Relaxed structures: R-3m Sb(0001) on P-3m1 HfS2(0001)

3 cells of Sb(0001) on 4 of HfS2(0001), with [1-100] along [11-20]; the film is strained by −3.2% and −3.2% in the plane and +4.4% along its normal. The learned potential PET-MAD placed the film on the substrate, for up to three pairs of terminations. DFT then relaxed up to 6 Å on each side of the interface, with the rest of the substrate held and the rest of the film rigid, and the same atoms of each slab alone.

The interface (Hf16S32Sb24), relaxed in r2SCAN+rVV10:
72
Lattice="7.2596 0 0 -3.6298 6.287 0 0 0 50.4" pbc="T T F"
S 1.813 1.04 6.652
S 5.443 1.04 6.652
S -0.002 4.183 6.652
S 3.628 4.183 6.652
Hf 1.81 3.13 8.087
Hf 5.439 3.13 8.087
Hf -0.005 6.273 8.087
Hf 3.624 6.273 8.087
S -0.003 2.088 9.522
S 3.626 2.088 9.522
S -1.818 5.232 9.522
S 1.812 5.232 9.522
S 1.815 1.048 12.533
S 5.445 1.048 12.533
S 0 4.191 12.533
S 3.63 4.191 12.533
Hf 0 0 13.969
Hf 3.63 0 13.969
Hf -1.815 3.143 13.969
Hf 1.815 3.143 13.969
S 0 2.096 15.405
S 3.63 2.096 15.405
S -1.815 5.239 15.405
S 1.815 5.239 15.405
S 1.815 1.048 18.418
S 5.445 1.048 18.418
S 0 4.191 18.418
S 3.63 4.191 18.418
Hf 0 0 19.854
Hf 3.63 0 19.854
Hf -1.815 3.143 19.854
Hf 1.815 3.143 19.854
S 0 2.096 21.29
S 3.63 2.096 21.29
S -1.815 5.239 21.29
S 1.815 5.239 21.29
S 1.828 1.057 24.248
S 5.457 1.056 24.245
S 0.015 4.2 24.244
S 3.643 4.204 24.245
Hf 0.005 0.015 25.674
Hf 3.64 0.005 25.671
Hf -1.805 3.155 25.678
Hf 1.83 3.159 25.671
S 0.016 2.123 27.127
S 3.646 2.094 27.125
S -1.821 5.251 27.128
S 1.824 5.25 27.144
Sb 6.655 0.996 30.333
Sb 3.038 3.202 30.336
Sb -0.496 5.232 30.331
Sb 1.853 1.044 31.847
Sb -1.774 3.145 31.861
Sb 1.856 5.238 31.99
Sb 4.278 1.052 34.304
Sb 0.648 3.145 34.305
Sb -2.979 5.242 34.306
Sb -0.564 1.044 35.869
Sb 3.065 3.14 35.869
Sb -0.564 5.236 35.869
Sb 1.856 1.044 38.231
Sb -1.774 3.14 38.231
Sb 1.856 5.236 38.231
Sb 4.273 1.043 39.796
Sb 0.643 3.139 39.796
Sb -2.986 5.235 39.796
Sb -0.562 1.046 42.226
Sb 3.068 3.141 42.226
Sb -0.562 5.237 42.226
Sb 1.855 1.043 43.795
Sb -1.774 3.139 43.795
Sb 1.855 5.234 43.795

The strained slab of R-3m Sb(0001) alone (Sb24), relaxed in r2SCAN+rVV10:
24
Lattice="7.2596 0 0 -3.6298 6.287 0 0 0 26.88" pbc="T T F"
Sb -0.564 1.045 6.699
Sb 3.066 3.14 6.7
Sb -0.563 5.237 6.701
Sb 1.856 1.047 8.268
Sb -1.773 3.142 8.267
Sb 1.856 5.237 8.268
Sb 4.277 1.043 10.694
Sb 0.647 3.139 10.695
Sb -2.983 5.235 10.693
Sb -0.563 1.046 12.255
Sb 3.067 3.142 12.255
Sb -0.563 5.237 12.255
Sb 1.857 1.046 14.617
Sb -1.773 3.142 14.617
Sb 1.857 5.237 14.617
Sb 4.275 1.045 16.182
Sb 0.645 3.14 16.182
Sb -2.985 5.236 16.182
Sb -0.561 1.047 18.612
Sb 3.069 3.143 18.612
Sb -0.561 5.238 18.612
Sb 1.857 1.044 20.181
Sb -1.773 3.14 20.181
Sb 1.857 5.236 20.181
